Relaxed structures from a DFT study of an adatom of Fe on free-standing monolayer phosphorene

They can include metastable forms and reference structures, such as a clean host or a free molecule. Learned potentials proposed many of the starting structures, and made any amorphous part.

A slab (FeP144, charge +2, net moment 4 μB), relaxed in r2SCAN+rVV10:
145
Lattice="19.7268 0 0 0 27.5215 0 0 0 18" pbc="T T F"
P 1.659 25.656 7.323
P 18.068 25.656 7.323
P 0 27.123 7.307
P 0 22.438 7.373
P 4.945 25.639 7.446
P 14.782 25.639 7.446
P 3.309 27.121 7.42
P 16.418 27.121 7.42
P 1.64 2.715 7.525
P 4.927 2.711 7.52
P 8.218 2.715 7.517
P 11.509 2.715 7.517
P 14.8 2.711 7.521
P 18.087 2.715 7.525
P 0 4.185 7.542
P 3.286 4.181 7.545
P 6.571 4.179 7.542
P 9.864 4.18 7.538
P 13.156 4.179 7.542
P 16.441 4.181 7.546
P 1.648 16.46 7.547
P 18.078 16.46 7.548
P 0 17.926 7.542
P 3.292 17.931 7.547
P 16.435 17.931 7.548
P 1.677 21.01 7.488
P 18.049 21.009 7.488
P 4.927 21.078 7.549
P 8.217 21.065 7.542
P 11.511 21.065 7.542
P 14.8 21.078 7.549
P 3.274 22.534 7.532
P 6.576 22.538 7.531
P 9.864 22.528 7.528
P 13.151 22.537 7.532
P 16.453 22.534 7.533
P 8.225 25.639 7.489
P 11.502 25.639 7.489
P 6.588 27.113 7.47
P 9.864 27.109 7.488
P 13.139 27.112 7.471
P 1.643 7.292 7.576
P 4.929 7.291 7.571
P 8.218 7.29 7.568
P 11.51 7.29 7.569
P 14.798 7.29 7.571
P 18.083 7.292 7.576
P 0 8.762 7.574
P 3.287 8.761 7.574
P 6.574 8.756 7.573
P 9.864 8.752 7.572
P 13.153 8.756 7.573
P 16.44 8.761 7.574
P 1.644 11.876 7.57
P 4.932 11.877 7.57
P 8.22 11.88 7.57
P 11.507 11.88 7.57
P 14.795 11.877 7.57
P 18.083 11.876 7.57
P 0 13.345 7.565
P 3.288 13.346 7.565
P 6.576 13.345 7.566
P 9.864 13.345 7.565
P 13.151 13.345 7.566
P 16.439 13.346 7.565
P 4.937 16.466 7.556
P 8.22 16.481 7.56
P 11.507 16.481 7.56
P 14.79 16.466 7.556
P 6.572 17.943 7.555
P 9.864 17.946 7.558
P 13.155 17.944 7.555
P 0 0.364 9.426
P 1.567 24.823 9.41
P 18.16 24.823 9.411
P 3.292 0.358 9.537
P 16.435 0.358 9.537
P 0 23.268 9.453
P 6.579 0.389 9.574
P 9.863 0.401 9.586
P 13.148 0.389 9.574
P 1.652 1.827 9.595
P 4.923 1.843 9.596
P 14.804 1.843 9.597
P 18.075 1.827 9.595
P 8.216 1.863 9.599
P 11.511 1.863 9.599
P 0 4.987 9.641
P 3.285 4.983 9.645
P 6.573 4.981 9.643
P 9.863 4.982 9.64
P 13.154 4.981 9.643
P 16.442 4.983 9.645
P 1.644 15.648 9.643
P 4.932 15.647 9.649
P 14.795 15.647 9.649
P 18.083 15.648 9.643
P 0 18.761 9.626
P 3.287 18.77 9.634
P 6.572 18.782 9.643
P 9.863 18.785 9.646
P 13.155 18.782 9.644
P 16.44 18.77 9.634
P 1.639 20.234 9.598
P 4.924 20.247 9.638
P 8.216 20.25 9.638
P 11.511 20.25 9.639
P 14.803 20.247 9.639
P 18.088 20.234 9.598
P 3.276 23.416 9.622
P 6.566 23.385 9.612
P 9.863 23.373 9.613
P 13.161 23.385 9.613
P 16.451 23.416 9.622
P 8.22 24.844 9.595
P 11.506 24.844 9.595
P 4.934 24.872 9.56
P 14.793 24.872 9.561
P 8.218 6.447 9.654
P 11.509 6.447 9.655
P 1.644 6.457 9.662
P 4.931 6.452 9.658
P 14.796 6.452 9.658
P 18.083 6.457 9.662
P 0 9.587 9.664
P 3.288 9.586 9.664
P 6.575 9.586 9.664
P 9.863 9.585 9.663
P 13.152 9.586 9.664
P 16.439 9.586 9.664
P 1.644 11.057 9.663
P 4.932 11.055 9.662
P 8.22 11.05 9.661
P 11.507 11.05 9.661
P 14.795 11.055 9.662
P 18.083 11.057 9.663
P 0 14.177 9.652
P 3.288 14.178 9.653
P 6.577 14.181 9.654
P 9.863 14.186 9.653
P 13.15 14.181 9.655
P 16.439 14.178 9.653
P 8.219 15.649 9.651
P 11.508 15.649 9.651
Fe 0 25.98 10.693

A slab (FeP144, charge +2, net moment 4 μB), relaxed in r2SCAN+rVV10:
145
Lattice="19.7268 0 0 0 27.5215 0 0 0 18" pbc="T T F"
P 0 26.997 7.614
P 1.675 20.998 7.748
P 18.052 20.998 7.749
P 0 22.441 7.724
P 1.709 25.574 7.698
P 18.017 25.574 7.699
P 4.936 7.296 7.846
P 8.219 7.29 7.85
P 14.791 7.296 7.848
P 0 8.764 7.837
P 3.29 8.763 7.836
P 6.581 8.762 7.834
P 9.864 8.752 7.841
P 13.146 8.762 7.836
P 16.437 8.763 7.838
P 1.645 11.871 7.814
P 4.933 11.873 7.816
P 8.221 11.876 7.82
P 11.507 11.876 7.821
P 14.794 11.873 7.818
P 18.082 11.871 7.815
P 0 13.34 7.806
P 3.289 13.341 7.807
P 6.577 13.34 7.811
P 9.864 13.341 7.814
P 13.151 13.341 7.813
P 16.438 13.341 7.809
P 1.648 16.445 7.783
P 4.939 16.449 7.794
P 14.788 16.449 7.797
P 18.078 16.445 7.785
P 8.223 16.459 7.803
P 11.505 16.459 7.804
P 0 17.912 7.783
P 3.293 17.915 7.788
P 6.578 17.922 7.796
P 9.864 17.926 7.799
P 13.149 17.923 7.799
P 16.433 17.915 7.79
P 4.955 21.038 7.794
P 14.772 21.038 7.797
P 8.223 21.063 7.807
P 11.505 21.063 7.809
P 3.302 22.492 7.802
P 6.579 22.53 7.812
P 9.864 22.53 7.82
P 13.148 22.53 7.814
P 16.425 22.492 7.804
P 8.219 25.655 7.849
P 11.509 25.655 7.849
P 4.923 2.703 7.896
P 8.216 2.698 7.898
P 11.511 2.698 7.898
P 14.805 2.703 7.897
P 0 4.212 7.901
P 3.294 4.191 7.881
P 6.573 4.163 7.887
P 9.864 4.158 7.886
P 13.155 4.163 7.888
P 16.433 4.191 7.882
P 1.645 7.294 7.861
P 11.508 7.29 7.85
P 18.082 7.294 7.862
P 4.914 25.688 7.864
P 14.813 25.687 7.865
P 6.578 27.13 7.877
P 9.864 27.123 7.871
P 13.149 27.13 7.878
P 3.261 27.151 7.878
P 16.466 27.151 7.879
P 1.632 2.736 7.955
P 18.096 2.735 7.956
Fe 0.002 26.263 9.703
P 1.644 20.201 9.848
P 18.084 20.201 9.849
P 0 23.185 9.826
P 1.644 24.67 9.795
P 18.084 24.671 9.795
P 4.942 6.501 9.947
P 8.22 6.478 9.948
P 11.507 6.477 9.949
P 14.785 6.501 9.948
P 0.001 9.6 9.922
P 3.289 9.599 9.922
P 6.576 9.598 9.922
P 9.863 9.597 9.926
P 13.151 9.598 9.923
P 16.438 9.599 9.924
P 1.645 11.069 9.912
P 4.933 11.066 9.913
P 8.22 11.061 9.916
P 11.506 11.061 9.917
P 14.794 11.066 9.915
P 18.082 11.068 9.913
P 0.001 14.17 9.894
P 3.287 14.17 9.895
P 6.576 14.172 9.9
P 9.863 14.175 9.903
P 13.151 14.172 9.902
P 16.44 14.17 9.897
P 1.644 15.64 9.881
P 4.931 15.639 9.89
P 8.219 15.638 9.898
P 11.508 15.638 9.899
P 14.796 15.638 9.893
P 18.084 15.64 9.882
P 0.001 18.732 9.872
P 3.292 18.737 9.879
P 6.582 18.744 9.89
P 13.145 18.744 9.893
P 16.436 18.737 9.881
P 9.863 18.758 9.891
P 4.935 20.207 9.883
P 8.217 20.219 9.895
P 11.509 20.219 9.896
P 14.792 20.207 9.886
P 3.345 23.271 9.923
P 6.58 23.34 9.913
P 9.863 23.339 9.92
P 13.147 23.34 9.915
P 16.383 23.272 9.925
P 4.935 24.806 9.937
P 8.221 24.808 9.932
P 11.505 24.807 9.933
P 14.792 24.807 9.939
P 3.236 0.435 10.004
P 6.574 0.398 9.977
P 9.864 0.404 9.975
P 13.152 0.398 9.978
P 16.491 0.434 10.005
P 4.926 1.861 9.986
P 8.218 1.87 9.99
P 11.509 1.87 9.99
P 14.801 1.86 9.987
P 0 5.05 9.98
P 3.298 5.039 9.964
P 6.572 5.018 9.969
P 9.863 5.014 9.967
P 13.155 5.017 9.97
P 16.43 5.039 9.966
P 1.655 6.51 9.966
P 18.073 6.51 9.967
P 1.732 2.064 10.093
P 17.995 2.062 10.094
P 0.001 0.776 10.386

A slab (FeP144, charge +2, net moment 2 μB), relaxed in r2SCAN+rVV10:
145
Lattice="19.7268 0 0 0 27.5215 0 0 0 18" pbc="T T F"
P 1.658 25.645 7.325
P 18.069 25.645 7.326
P 0 27.113 7.305
P -0.001 22.432 7.388
P 4.945 25.63 7.44
P 14.783 25.629 7.441
P 3.307 27.112 7.409
P 16.42 27.111 7.41
P 1.64 2.714 7.51
P 4.926 2.712 7.503
P 8.217 2.712 7.502
P 11.51 2.712 7.503
P 14.8 2.71 7.504
P 18.088 2.713 7.511
P 0 4.183 7.532
P 3.284 4.181 7.531
P 6.572 4.178 7.528
P 9.864 4.177 7.526
P 13.155 4.178 7.529
P 16.443 4.18 7.532
P 1.676 21.004 7.507
P 18.051 21.003 7.507
P 3.272 22.528 7.543
P 6.576 22.531 7.542
P 9.863 22.522 7.54
P 13.151 22.533 7.543
P 16.455 22.527 7.544
P 8.225 25.633 7.482
P 11.502 25.632 7.483
P 6.587 27.106 7.457
P 9.864 27.103 7.475
P 13.141 27.104 7.457
P 1.643 7.294 7.577
P 4.929 7.292 7.57
P 8.218 7.291 7.567
P 11.509 7.291 7.567
P 14.798 7.292 7.57
P 18.084 7.294 7.577
P 0 8.763 7.581
P 3.288 8.762 7.579
P 6.575 8.757 7.578
P 9.863 8.754 7.578
P 13.152 8.757 7.578
P 16.44 8.762 7.579
P 1.645 11.878 7.59
P 4.933 11.88 7.589
P 8.22 11.883 7.589
P 11.507 11.883 7.589
P 14.794 11.88 7.59
P 18.082 11.878 7.591
P 0 13.347 7.591
P 3.289 13.348 7.591
P 6.576 13.348 7.591
P 9.863 13.348 7.591
P 13.151 13.348 7.592
P 16.438 13.348 7.591
P 1.649 16.459 7.581
P 4.937 16.465 7.588
P 8.22 16.48 7.592
P 11.507 16.48 7.592
P 14.79 16.465 7.588
P 18.078 16.459 7.581
P 0 17.923 7.575
P 3.291 17.93 7.579
P 6.572 17.942 7.585
P 9.864 17.945 7.589
P 13.154 17.942 7.586
P 16.435 17.929 7.58
P 4.927 21.072 7.566
P 8.216 21.058 7.561
P 11.511 21.06 7.562
P 14.8 21.072 7.567
P 0.001 0.363 9.42
P 1.569 24.824 9.417
P 18.158 24.824 9.419
P 3.293 0.357 9.522
P 16.434 0.357 9.523
P 0.001 23.272 9.466
P 6.577 0.387 9.558
P 9.864 0.399 9.571
P 13.15 0.387 9.558
P 1.653 1.826 9.581
P 4.923 1.842 9.577
P 14.804 1.841 9.579
P 18.074 1.825 9.582
P 8.216 1.861 9.583
P 11.511 1.861 9.584
P 0 4.98 9.633
P 3.286 4.976 9.634
P 6.573 4.974 9.632
P 9.864 4.974 9.63
P 13.154 4.974 9.632
P 16.441 4.976 9.634
P 8.219 6.44 9.649
P 11.508 6.44 9.65
P 1.639 20.239 9.622
P 18.088 20.238 9.622
P 3.279 23.418 9.629
P 6.567 23.389 9.619
P 9.863 23.377 9.62
P 13.16 23.39 9.62
P 16.449 23.418 9.63
P 8.221 24.849 9.592
P 11.505 24.848 9.593
P 4.934 24.875 9.559
P 14.794 24.875 9.56
P 1.645 6.449 9.659
P 4.931 6.444 9.653
P 14.796 6.445 9.653
P 18.083 6.449 9.659
P 0 9.58 9.674
P 3.288 9.579 9.673
P 6.575 9.578 9.672
P 9.863 9.577 9.672
P 13.151 9.578 9.672
P 16.439 9.579 9.673
P 1.645 11.05 9.679
P 4.933 11.047 9.678
P 8.22 11.043 9.676
P 11.507 11.043 9.677
P 14.794 11.047 9.678
P 18.082 11.05 9.68
P 0 14.173 9.681
P 3.289 14.174 9.681
P 6.578 14.177 9.682
P 9.863 14.183 9.681
P 13.149 14.177 9.683
P 16.438 14.174 9.682
P 1.644 15.644 9.675
P 4.932 15.644 9.68
P 8.219 15.647 9.682
P 11.508 15.647 9.683
P 14.794 15.644 9.681
P 18.083 15.644 9.675
P 0 18.765 9.657
P 3.287 18.775 9.663
P 6.572 18.786 9.672
P 9.864 18.789 9.675
P 13.154 18.786 9.672
P 16.44 18.774 9.664
P 4.924 20.252 9.66
P 8.216 20.254 9.661
P 11.51 20.255 9.662
P 14.802 20.252 9.661
Fe 0 25.988 10.695

A slab (FeP144, charge +1, net moment 3 μB), relaxed in r2SCAN+rVV10:
145
Lattice="19.7268 0 0 0 27.5215 0 0 0 18" pbc="T T F"
P 0 22.383 7.387
P 1.654 25.664 7.414
P 18.074 25.664 7.415
P 1.693 20.971 7.5
P 18.034 20.971 7.5
P 4.936 25.646 7.522
P 8.222 25.638 7.55
P 11.505 25.638 7.55
P 14.791 25.646 7.522
P 0 27.137 7.454
P 3.3 27.126 7.517
P 6.584 27.116 7.539
P 13.143 27.116 7.539
P 16.427 27.126 7.518
P 1.647 2.742 7.553
P 4.931 2.714 7.567
P 8.22 2.707 7.571
P 11.507 2.707 7.571
P 14.796 2.714 7.567
P 18.08 2.742 7.553
P 0 4.209 7.568
P 3.3 4.2 7.569
P 6.578 4.179 7.581
P 9.864 4.178 7.58
P 13.149 4.179 7.582
P 16.427 4.2 7.569
P 1.645 7.304 7.603
P 4.935 7.299 7.603
P 8.22 7.293 7.604
P 11.507 7.293 7.604
P 14.792 7.299 7.603
P 18.081 7.304 7.603
P 0 8.772 7.603
P 3.292 8.77 7.605
P 6.58 8.767 7.608
P 9.863 8.762 7.609
P 13.147 8.767 7.608
P 16.435 8.77 7.606
P 1.646 11.876 7.61
P 4.936 11.877 7.612
P 8.222 11.877 7.614
P 11.505 11.877 7.614
P 14.791 11.877 7.612
P 18.081 11.876 7.61
P 0 13.344 7.607
P 3.291 13.345 7.609
P 6.579 13.346 7.613
P 9.863 13.348 7.612
P 13.148 13.346 7.613
P 16.436 13.345 7.609
P 1.651 16.447 7.582
P 18.075 16.447 7.582
P 4.943 16.452 7.594
P 8.223 16.467 7.602
P 11.504 16.467 7.602
P 14.784 16.452 7.594
P 0 17.909 7.574
P 3.297 17.916 7.584
P 6.577 17.934 7.592
P 9.863 17.94 7.598
P 13.15 17.934 7.592
P 16.43 17.916 7.583
P 4.939 21.062 7.572
P 8.22 21.061 7.578
P 11.507 21.061 7.578
P 14.788 21.062 7.572
P 3.278 22.511 7.558
P 6.579 22.535 7.573
P 9.863 22.532 7.572
P 13.148 22.535 7.573
P 16.449 22.511 7.558
P 9.864 27.112 7.55
P 0 0.494 9.543
P 0 23.2 9.456
P 1.559 24.749 9.461
P 18.168 24.748 9.462
P 3.281 0.397 9.622
P 6.577 0.397 9.637
P 9.863 0.4 9.647
P 13.15 0.397 9.638
P 16.447 0.397 9.622
P 1.678 1.914 9.643
P 18.049 1.914 9.643
P 1.642 20.217 9.614
P 18.085 20.217 9.614
P 4.928 24.846 9.622
P 8.219 24.836 9.65
P 11.508 24.836 9.65
P 14.799 24.846 9.622
P 4.93 1.865 9.651
P 8.219 1.871 9.656
P 11.508 1.871 9.656
P 14.797 1.864 9.651
P 0 5.005 9.666
P 3.29 5 9.668
P 6.575 4.988 9.678
P 9.863 4.985 9.677
P 13.152 4.988 9.678
P 16.437 5 9.668
P 1.647 6.471 9.687
P 4.936 6.465 9.688
P 8.22 6.457 9.689
P 11.506 6.457 9.689
P 14.791 6.465 9.688
P 18.08 6.471 9.687
P 0 9.587 9.695
P 3.289 9.586 9.697
P 6.577 9.583 9.7
P 9.863 9.581 9.702
P 13.15 9.583 9.7
P 16.438 9.586 9.697
P 1.645 11.056 9.699
P 4.934 11.055 9.702
P 8.222 11.053 9.704
P 11.505 11.053 9.704
P 14.793 11.055 9.702
P 18.082 11.056 9.699
P 0 14.174 9.692
P 3.29 14.175 9.695
P 6.58 14.174 9.7
P 9.863 14.179 9.7
P 13.147 14.174 9.7
P 16.437 14.175 9.695
P 1.645 15.643 9.679
P 4.935 15.643 9.689
P 8.22 15.649 9.694
P 11.507 15.649 9.694
P 14.792 15.644 9.689
P 18.082 15.644 9.679
P 0 18.748 9.653
P 3.292 18.756 9.666
P 6.576 18.772 9.678
P 9.863 18.776 9.683
P 13.151 18.772 9.678
P 16.434 18.756 9.666
P 4.928 20.237 9.663
P 8.218 20.246 9.671
P 11.509 20.246 9.671
P 14.799 20.237 9.663
P 3.289 23.369 9.658
P 6.57 23.367 9.659
P 9.863 23.362 9.66
P 13.157 23.367 9.659
P 16.438 23.368 9.658
Fe 0.001 26.059 10.613

A slab (FeP144, charge +1, net moment 5 μB), relaxed in r2SCAN+rVV10:
145
Lattice="19.7268 0 0 0 27.5215 0 0 0 18" pbc="T T F"
P 18.082 25.731 7.285
P 0.052 27.149 7.335
P 16.386 27.149 7.337
P 18.083 2.819 7.414
P 0.053 4.232 7.491
P 16.386 4.231 7.493
P 1.653 7.307 7.549
P 18.083 7.314 7.536
P 0.007 8.777 7.546
P 16.431 8.777 7.548
P 1.646 2.702 7.563
P 4.934 2.677 7.588
P 8.22 2.682 7.592
P 11.506 2.677 7.591
P 14.794 2.702 7.566
P 3.299 4.155 7.571
P 6.576 4.151 7.578
P 9.864 4.151 7.58
P 13.141 4.155 7.574
P 4.933 7.289 7.561
P 8.22 7.283 7.566
P 11.507 7.289 7.564
P 14.787 7.307 7.552
P 3.299 8.771 7.557
P 6.579 8.756 7.564
P 9.861 8.756 7.565
P 13.141 8.771 7.561
P 1.645 11.895 7.576
P 4.934 11.891 7.577
P 8.22 11.887 7.576
P 11.506 11.891 7.58
P 14.794 11.895 7.579
P 18.083 11.897 7.578
P 0.001 13.363 7.595
P 3.291 13.362 7.59
P 6.579 13.36 7.588
P 9.862 13.36 7.589
P 13.149 13.362 7.594
P 16.438 13.364 7.598
P 1.643 16.483 7.626
P 4.936 16.477 7.613
P 8.22 16.485 7.617
P 11.504 16.477 7.617
P 14.796 16.482 7.63
P 18.083 16.486 7.635
P 3.292 17.947 7.631
P 13.148 17.947 7.636
P 6.575 17.954 7.63
P 9.866 17.954 7.632
P 1.614 25.603 7.615
P 4.945 25.616 7.621
P 8.22 25.631 7.629
P 11.495 25.615 7.624
P 14.825 25.602 7.618
P 3.276 27.053 7.598
P 6.578 27.103 7.606
P 9.863 27.103 7.608
P 13.164 27.053 7.602
P 16.438 17.95 7.663
P 0 17.95 7.661
P 18.083 21.037 7.682
P 1.639 21.079 7.678
P 4.922 21.08 7.668
P 8.22 21.071 7.662
P 11.518 21.08 7.671
P 14.801 21.079 7.681
P 6.575 22.54 7.67
P 9.866 22.541 7.672
P 3.279 22.553 7.68
P 13.161 22.552 7.685
P 16.472 22.527 7.759
P 19.694 22.527 7.758
P 16.528 0.469 9.421
P 19.639 0.469 9.42
P 18.084 2.013 9.479
P -0.001 5.012 9.596
P 16.442 5.012 9.598
P 1.646 6.476 9.637
P 14.794 6.475 9.64
P 18.084 6.479 9.619
P 0.001 9.584 9.642
P 3.292 9.584 9.65
P 16.439 9.583 9.644
Fe 18.084 26.122 9.567
P 3.285 0.384 9.675
P 6.574 0.407 9.696
P 9.865 0.407 9.698
P 13.155 0.384 9.678
P 1.639 1.852 9.665
P 4.921 1.87 9.684
P 8.219 1.881 9.69
P 11.519 1.87 9.687
P 14.802 1.852 9.668
P 3.285 5.001 9.653
P 6.573 4.992 9.662
P 9.866 4.992 9.664
P 13.155 5.001 9.656
P 4.932 6.467 9.654
P 8.22 6.46 9.658
P 11.507 6.466 9.656
P 6.577 9.58 9.654
P 9.862 9.58 9.656
P 13.148 9.584 9.653
P 8.22 11.05 9.662
P 1.646 11.051 9.658
P 4.936 11.053 9.662
P 11.503 11.053 9.665
P 14.794 11.051 9.661
P 18.084 11.05 9.658
P 0.004 14.164 9.694
P 3.293 14.165 9.688
P 6.579 14.167 9.685
P 9.86 14.167 9.686
P 13.147 14.165 9.692
P 16.437 14.164 9.697
P 1.649 15.633 9.705
P 4.935 15.636 9.697
P 8.219 15.64 9.699
P 11.504 15.636 9.701
P 14.792 15.632 9.709
P 18.084 15.629 9.711
P 3.298 18.747 9.729
P 13.142 18.747 9.734
P 6.575 18.76 9.728
P 9.864 18.76 9.731
P 4.931 20.229 9.747
P 8.219 20.23 9.744
P 8.219 24.839 9.735
P 4.942 24.857 9.728
P 11.497 24.857 9.732
P 0.014 18.747 9.765
P 16.427 18.747 9.768
P 1.658 20.214 9.754
P 11.508 20.23 9.751
P 14.783 20.214 9.758
P 18.084 20.204 9.764
P 3.287 23.41 9.76
P 6.574 23.37 9.757
P 9.865 23.37 9.759
P 13.153 23.41 9.765
P 1.575 24.818 9.763
P 14.865 24.817 9.767
P 0.128 23.14 9.908
P 16.313 23.139 9.91
P 18.084 24.147 10.715

A slab (FeP144, charge +1, net moment 5 μB), relaxed in r2SCAN+rVV10:
145
Lattice="19.7268 0 0 0 27.5215 0 0 0 18" pbc="T T F"
P 1.646 25.661 7.227
P 18.082 25.661 7.225
P 0.001 27.12 7.197
P 3.308 27.118 7.344
P 16.419 27.118 7.342
P 0 22.455 7.41
P 4.946 25.631 7.401
P 14.781 25.631 7.399
P 6.591 27.107 7.428
P 13.136 27.106 7.425
P 1.634 2.711 7.512
P 4.927 2.705 7.513
P 8.218 2.713 7.507
P 11.508 2.712 7.506
P 14.8 2.705 7.511
P 18.094 2.711 7.511
P 6.568 4.178 7.549
P 9.863 4.185 7.539
P 13.159 4.177 7.547
P 18.066 21.025 7.55
P 6.575 22.526 7.538
P 9.863 22.516 7.532
P 13.151 22.526 7.536
P 16.457 22.532 7.549
P 8.228 25.628 7.454
P 11.498 25.627 7.453
P 9.863 27.107 7.45
P 0.001 4.186 7.55
P 3.282 4.172 7.556
P 16.445 4.172 7.553
P 1.644 7.297 7.618
P 4.929 7.293 7.615
P 8.218 7.29 7.61
P 11.509 7.29 7.608
P 14.798 7.293 7.612
P 18.083 7.297 7.617
P 0.001 8.764 7.632
P 3.288 8.764 7.632
P 6.575 8.76 7.629
P 9.863 8.759 7.626
P 13.152 8.761 7.627
P 16.439 8.764 7.63
P 11.506 11.884 7.65
P 18.082 11.884 7.65
P 1.647 16.471 7.637
P 4.934 16.472 7.643
P 8.219 16.48 7.642
P 11.508 16.48 7.641
P 14.793 16.472 7.641
P 18.08 16.471 7.636
P 0 17.934 7.634
P 3.29 17.939 7.635
P 6.572 17.948 7.632
P 9.863 17.949 7.631
P 13.154 17.948 7.631
P 16.437 17.939 7.634
P 1.661 21.026 7.551
P 8.215 21.048 7.569
P 11.511 21.048 7.568
P 4.92 21.071 7.587
P 14.806 21.07 7.585
P 3.27 22.533 7.551
P 1.645 11.884 7.651
P 4.934 11.883 7.652
P 8.22 11.884 7.651
P 14.793 11.884 7.65
P 0 13.351 7.655
P 3.289 13.352 7.656
P 6.577 13.354 7.655
P 9.863 13.354 7.653
P 13.15 13.354 7.653
P 16.438 13.352 7.654
P 0 0.355 9.364
P 1.595 24.884 9.36
P 18.131 24.884 9.359
P 3.284 0.319 9.477
P 16.443 0.319 9.474
P 6.582 0.364 9.536
P 13.146 0.364 9.533
P -0.001 23.369 9.503
P 4.938 24.898 9.527
P 14.789 24.897 9.524
P 9.864 0.383 9.552
P 1.655 1.799 9.582
P 4.917 1.807 9.575
P 8.215 1.848 9.578
P 11.513 1.848 9.577
P 14.811 1.807 9.573
P 18.072 1.799 9.58
P 9.864 4.957 9.649
P 6.565 23.404 9.602
P 9.864 23.382 9.603
P 13.162 23.403 9.6
P 3.272 23.452 9.623
P 16.454 23.451 9.62
P 8.223 24.859 9.567
P 11.504 24.859 9.566
P 0 4.966 9.659
P 3.285 4.96 9.662
P 6.574 4.957 9.657
P 13.154 4.957 9.654
P 16.442 4.96 9.659
P 1.644 6.434 9.694
P 4.931 6.429 9.69
P 8.219 6.428 9.685
P 11.509 6.428 9.683
P 14.796 6.429 9.686
P 18.082 6.434 9.692
P 0 9.577 9.727
P 3.289 9.576 9.727
P 6.577 9.571 9.725
P 9.864 9.569 9.722
P 13.151 9.571 9.723
P 16.438 9.575 9.725
P 1.645 11.046 9.735
P 4.934 11.045 9.736
P 8.221 11.042 9.734
P 11.506 11.042 9.733
P 14.793 11.045 9.734
P 18.082 11.046 9.734
P 0 14.185 9.741
P 3.289 14.184 9.742
P 6.578 14.186 9.742
P 9.864 14.189 9.739
P 13.149 14.185 9.741
P 16.437 14.184 9.741
P 1.644 15.653 9.731
P 4.933 15.655 9.736
P 8.219 15.66 9.735
P 11.508 15.66 9.734
P 14.794 15.655 9.734
P 18.082 15.653 9.731
P 0 18.791 9.712
P 3.287 18.798 9.712
P 6.573 18.804 9.71
P 9.864 18.804 9.708
P 13.154 18.804 9.709
P 16.44 18.798 9.711
P 1.638 20.261 9.669
P 4.927 20.275 9.688
P 8.218 20.275 9.679
P 11.509 20.276 9.678
P 14.8 20.275 9.687
P 18.088 20.261 9.669
Fe -0.001 25.951 10.803

A slab (FeP144, net moment 2 μB), relaxed in r2SCAN+rVV10:
145
Lattice="19.7268 0 0 0 27.5215 0 0 0 18" pbc="T T F"
P 18.07 2.766 7.534
P 0.019 4.206 7.545
P 16.412 4.223 7.534
P 1.65 7.301 7.543
P 4.938 7.297 7.546
P 8.221 7.29 7.548
P 11.507 7.295 7.548
P 14.79 7.302 7.545
P 18.085 7.304 7.541
P 0.005 8.771 7.535
P 3.296 8.769 7.54
P 6.582 8.766 7.543
P 9.862 8.763 7.546
P 13.146 8.771 7.542
P 16.437 8.771 7.538
P 1.643 11.884 7.549
P 4.932 11.882 7.55
P 18.08 11.885 7.55
P 1.642 25.62 7.477
P 0.038 27.171 7.467
P 1.66 2.729 7.583
P 4.934 2.695 7.583
P 8.23 2.689 7.598
P 11.519 2.69 7.601
P 14.799 2.715 7.594
P 3.31 4.19 7.561
P 6.584 4.157 7.579
P 9.872 4.159 7.579
P 13.148 4.176 7.573
P 8.219 11.88 7.551
P 11.503 11.883 7.552
P 14.792 11.884 7.552
P -0.001 13.354 7.559
P 3.288 13.352 7.558
P 6.577 13.351 7.561
P 9.859 13.353 7.562
P 13.147 13.353 7.563
P 16.436 13.355 7.561
P 1.643 16.467 7.595
P 4.94 16.459 7.59
P 8.214 16.478 7.603
P 11.493 16.468 7.601
P 14.783 16.464 7.606
P 18.075 16.468 7.602
P 3.296 17.929 7.612
P 6.569 17.946 7.623
P 9.857 17.946 7.629
P 13.139 17.935 7.622
P 16.426 17.933 7.637
P 19.723 17.936 7.627
P 4.959 25.629 7.626
P 3.296 27.071 7.586
P 6.609 27.101 7.617
P 1.662 21.031 7.671
P 14.778 21.044 7.698
P 18.038 20.961 7.661
P 4.911 21.097 7.711
P 8.208 21.08 7.698
P 11.502 21.072 7.701
P 19.674 22.435 7.695
P 9.859 22.54 7.719
P 13.152 22.532 7.732
P 16.452 22.493 7.735
P 3.26 22.554 7.744
P 6.565 22.55 7.722
P 8.249 25.624 7.671
P 11.54 25.614 7.712
P 18.152 25.707 7.707
P 9.899 27.089 7.661
P 13.21 27.053 7.706
P 16.455 27.116 7.667
P 14.865 25.594 7.765
P 19.709 0.561 9.578
P 18.069 2.002 9.632
P 0.004 5.025 9.632
P 3.298 5.022 9.645
P 16.439 5.029 9.627
P 1.652 6.49 9.635
P 4.942 6.488 9.641
P 8.223 6.476 9.642
P 11.507 6.486 9.643
P 14.792 6.494 9.64
P 18.086 6.494 9.633
P 0.001 9.586 9.627
P 3.29 9.586 9.631
P 6.577 9.585 9.634
P 9.862 9.583 9.636
P 13.149 9.587 9.634
P 16.439 9.586 9.629
P 1.645 11.054 9.635
P 4.934 11.054 9.636
P 8.22 11.054 9.639
P 11.504 11.055 9.639
P 14.794 11.054 9.638
P 18.083 11.054 9.636
P 1.437 24.768 9.551
P 3.277 0.4 9.675
P 6.587 0.419 9.696
P 9.881 0.431 9.732
P 16.48 0.475 9.72
P 1.699 1.946 9.694
P 4.926 1.867 9.675
P 8.227 1.895 9.697
P 11.524 1.904 9.706
P 14.811 1.942 9.706
P 6.577 5.009 9.657
P 9.869 5.011 9.657
P 13.153 5.02 9.654
P 6.575 14.149 9.659
P 13.143 14.148 9.663
P -0.001 14.151 9.658
P 3.287 14.152 9.656
P 9.856 14.152 9.66
P 16.435 14.151 9.66
P 1.644 15.62 9.674
P 4.932 15.618 9.671
P 8.214 15.622 9.68
P 11.5 15.619 9.68
P 14.787 15.616 9.684
P 18.08 15.618 9.681
P 0.008 18.706 9.735
P 3.293 18.704 9.714
P 6.566 18.736 9.728
P 9.852 18.734 9.733
P 13.133 18.712 9.727
P 16.419 18.7 9.749
P 4.93 24.89 9.74
Fe 19.162 25.951 9.699
P 13.185 0.452 9.754
P 1.654 20.173 9.751
P 4.916 20.198 9.769
P 8.209 20.205 9.764
P 11.501 20.196 9.768
P 14.777 20.174 9.774
P 18.075 20.163 9.752
P 0.111 22.986 9.839
P 13.148 23.348 9.827
P 6.556 23.39 9.803
P 9.855 23.361 9.809
P 3.25 23.462 9.817
P 8.22 24.844 9.78
P 11.511 24.826 9.809
P 16.341 23.127 9.892
P 14.851 24.757 9.864
P 18.133 24.224 10.533
